Relaxed surfaces of ZrGa4 (P4/mmm)

Miller indices refer to the conventional cell with roughly a = 4.0 Å, c = 10.8 Å. A slab's termination, or an adsorbate's site, needn't be the most stable one. Unless it was free, the lattice is the bulk crystal's, which may come from another functional.

A (201) slab (48 Ga and 12 Zr atoms), relaxed in r2SCAN with the first 24 atoms held:
60
Lattice="4.044 0 0 0 21.9357 0 0 0 26.5676" pbc="T T F"
Ga 0 0.095 11.118
Ga 2.022 11.063 11.118
Ga 2.022 1.996 11.475
Zr 0 13.207 11.52
Ga 0 4.179 11.884
Ga 2.022 15.147 11.884
Zr 0 17.087 12.248
Ga 2.022 6.363 12.294
Ga 0 8.264 12.65
Ga 2.022 19.232 12.65
Ga 0 10.69 13.106
Ga 2.022 21.658 13.106
Zr 0 1.867 13.508
Ga 2.022 12.591 13.462
Ga 2.022 3.806 13.872
Ga 0 14.774 13.872
Zr 0 5.746 14.235
Ga 2.022 16.958 14.281
Ga 2.022 7.891 14.638
Ga 0 18.859 14.638
Ga 2.022 10.317 15.093
Ga 0 21.285 15.093
Ga 2.022 1.25 15.449
Zr 0 12.462 15.495
Ga 2.022 3.26 7.655
Zr 0 14.024 7.7
Ga 2.022 15.929 7.713
Ga 0 4.985 7.773
Ga 2.022 7.225 8.125
Zr 0 17.789 8.381
Ga 2.022 19.93 8.455
Ga 0 8.955 8.694
Ga 0 11.493 8.936
Ga 2.022 0.512 9.029
Ga 2.022 13.279 9.391
Zr 0 2.626 9.631
Ga 2.022 4.63 9.937
Ga 0 15.525 9.915
Zr 0 6.54 10.318
Ga 2.022 17.699 10.309
Ga 0 19.652 10.481
Ga 2.022 8.621 10.659
Ga 0 3.366 15.883
Ga 2.022 14.382 16.016
Zr 0 16.331 16.124
Ga 2.022 5.546 16.275
Ga 2.022 18.365 16.776
Ga 0 10.046 16.929
Ga 0 7.448 16.958
Ga 2.022 20.937 17.091
Zr 0 0.995 17.426
Ga 2.022 11.828 17.671
Ga 2.022 2.891 18.067
Zr 0 4.873 18.123
Ga 0 13.979 18.134
Ga 2.022 9.231 18.434
Ga 2.022 15.995 18.491
Ga 0 20.185 18.547
Ga 0 17.668 18.721
Ga 2.022 6.761 18.855

A (301) slab (64 Ga and 16 Zr atoms), relaxed in r2SCAN with the first 30 atoms held:
80
Lattice="4.044 0 0 0 32.5915 0 0 0 25.5525" pbc="T T F"
Ga 2.022 13.589 10.813
Ga 2.022 30.865 10.936
Ga 0 15.794 11.089
Ga 2.022 0.723 11.242
Ga 2.022 17.998 11.365
Zr 0 2.888 11.513
Ga 0 19.918 11.605
Ga 2.022 4.846 11.758
Ga 0 22.367 11.911
Zr 0 6.805 12.003
Ga 2.022 24.286 12.151
Ga 2.022 8.97 12.273
Ga 0 26.49 12.426
Ga 2.022 11.419 12.58
Ga 2.022 28.695 12.702
Zr 0 13.585 12.85
Ga 0 30.614 12.942
Ga 2.022 15.543 13.095
Ga 0 0.472 13.248
Zr 0 17.501 13.34
Ga 2.022 2.391 13.488
Ga 2.022 19.667 13.611
Ga 0 4.596 13.764
Ga 2.022 22.116 13.917
Ga 2.022 6.8 14.04
Zr 0 24.281 14.188
Ga 0 8.719 14.28
Ga 2.022 26.24 14.433
Ga 0 11.169 14.586
Zr 0 28.198 14.678
Ga 2.022 5.401 7.527
Zr 0 3.479 7.658
Ga 0 23.294 7.802
Ga 2.022 25.005 7.896
Zr 0 7.292 8.105
Ga 0 20.782 8.098
Ga 2.022 9.439 8.204
Ga 0 27.053 8.157
Ga 2.022 12.084 8.419
Ga 2.022 29.314 8.493
Zr 0 14.099 8.938
Ga 2.022 16.107 8.89
Ga 0 1.002 9.039
Ga 0 31.047 8.991
Ga 2.022 2.82 9.383
Zr 0 18.077 9.387
Ga 2.022 20.102 9.576
Ga 0 5.11 9.768
Ga 2.022 22.704 9.758
Ga 2.022 7.254 10.027
Ga 0 9.236 10.173
Ga 2.022 26.796 10.195
Zr 0 24.787 10.285
Ga 0 11.694 10.399
Zr 0 28.731 10.725
Ga 2.022 13.146 14.829
Ga 0 15.27 15.116
Ga 2.022 30.26 15.059
Ga 2.022 0.198 15.302
Ga 2.022 17.456 15.394
Zr 0 2.303 15.465
Ga 2.022 4.242 15.719
Ga 0 21.981 15.747
Zr 0 6.264 15.918
Ga 0 19.411 16.011
Ga 2.022 8.398 16.358
Ga 2.022 23.843 16.451
Ga 0 25.985 16.623
Ga 2.022 10.948 16.686
Zr 0 13.045 16.74
Ga 2.022 28.127 17.032
Ga 0 29.951 17.027
Ga 2.022 14.922 17.322
Zr 0 16.906 17.279
Ga 2.022 21.297 17.338
Ga 0 32.528 17.26
Ga 2.022 1.771 17.718
Ga 0 4.009 17.891
Ga 2.022 5.725 17.931
Ga 2.022 18.842 17.915

A (101) slab (48 Ga and 12 Zr atoms), relaxed in r2SCAN with the first 22 atoms held:
60
Lattice="8.0881 0 0 0 11.5135 0 0 0 26.3591" pbc="T T F"
Ga 2.022 4.996 11.286
Ga 6.066 4.996 11.286
Zr 0 0.358 11.706
Zr 4.044 0.358 11.706
Ga 0 6.807 11.966
Ga 4.044 6.807 11.966
Ga 2.022 2.206 12.399
Ga 6.066 2.206 12.399
Ga 0 9.118 12.833
Ga 4.044 9.118 12.833
Zr 0 4.053 13.092
Zr 4.044 4.053 13.092
Ga 2.022 10.929 13.512
Ga 6.066 10.929 13.512
Ga 2.022 6.097 13.859
Ga 6.066 6.097 13.859
Ga 0 1.495 14.292
Ga 4.044 1.495 14.292
Ga 2.022 8.408 14.726
Ga 6.066 8.408 14.726
Ga 2.022 3.575 15.073
Ga 6.066 3.575 15.073
Ga 2.022 6.632 7.629
Zr 0.028 1.959 8.073
Zr 4.016 1.959 8.073
Ga 2.022 3.943 8.075
Ga 6.066 3.757 8.515
Ga 0.183 8.275 8.535
Ga 3.861 8.275 8.535
Ga 0.044 10.762 8.757
Ga 4 10.762 8.757
Zr 4.05 5.527 9.375
Zr 8.082 5.527 9.375
Ga 6.066 0.849 9.601
Ga 2.022 0.927 9.641
Ga 6.066 7.56 9.836
Ga 2.022 7.476 10.321
Ga 0.011 2.965 10.525
Ga 4.033 2.965 10.525
Ga 2.022 9.919 10.825
Ga 6.066 9.867 10.857
Zr 0.03 10.407 15.382
Zr 4.014 10.407 15.382
Ga 6.066 0.691 16.082
Ga 4.051 5.271 16.069
Ga 8.082 5.271 16.069
Ga 2.022 0.609 16.453
Ga 0.019 7.82 16.47
Ga 4.025 7.82 16.47
Zr 0.038 2.518 16.82
Zr 4.006 2.518 16.82
Ga 6.066 9.513 17.46
Ga 6.066 4.326 17.831
Ga 2.022 4.371 17.834
Ga 2.022 9.568 17.768
Ga 6.066 6.825 17.858
Ga 2.022 6.893 17.935
Ga 4.126 11.354 18.167
Ga 8.007 11.354 18.167
Ga 6.066 1.629 18.623
